Relaxed crystal structures

LaCu3Ti4O12 (Im-3), relaxed in r2SCAN+U:
{"group": "Im-3", "cell": {"a": 7.476}, "sites": [["La", "2a", 0, 0, 0], ["Cu", "6b", 0, 0.5, 0.5], ["Ti", "8c", 0.25, 0.25, 0.25], ["O", "24g", 0.2987, 0.1809, 0]]}

Cu3Ta4O12 (R3c), relaxed in r2SCAN:
{"group": "R3c", "cell": {"a": 10.411, "c": 13.896}, "sites": [["Ta", "6a", 0, 0, 0], ["Ta", "18b", 0.4941, -0.0191, -0.0086], ["Cu", "18b", 0.4959, -0.0184, 0.2578], ["O", "18b", 0.9673, 0.8297, 0.0761], ["O", "18b", 0.4834, 0.8276, 0.0764], ["O", "18b", 0.9811, 0.3466, 0.0766], ["O", "18b", 0.4624, 0.3258, 0.0686]]}

Cu3Ta4O12 (C2/m), relaxed in r2SCAN+U:
{"group": "C2/m", "cell": {"a": 9.464, "b": 8.379, "c": 6.956, "beta": 92.96}, "sites": [["Ta", "4g", 0, 0.1911, 0], ["Ta", "4i", 0.7545, 0, 0.2195], ["Cu", "4h", 0, 0.1919, 0.5], ["Cu", "2d", 0.5, 0, 0.5], ["O", "4i", 0.8672, 0, 0.9592], ["O", "8j", 0.9144, 0.1677, 0.26], ["O", "8j", 0.6338, 0.1648, 0.1115], ["O", "4i", 0.6884, 0, 0.4644]]}

Cu3HfTa3O12 (R3c), relaxed in r2SCAN:
{"group": "R3c", "cell": {"a": 10.43, "c": 14.026}, "sites": [["Hf", "6a", 0, 0, -0.0031], ["Ta", "18b", 0.5038, -0.0038, 0.0019], ["Cu", "18b", 0.4947, -0.0102, 0.2882], ["O", "18b", 0.9685, 0.8236, 0.0774], ["O", "18b", 0.4947, 0.8347, 0.0744], ["O", "18b", 0.9849, 0.3474, 0.0772], ["O", "18b", 0.4608, 0.3164, 0.0655]]}
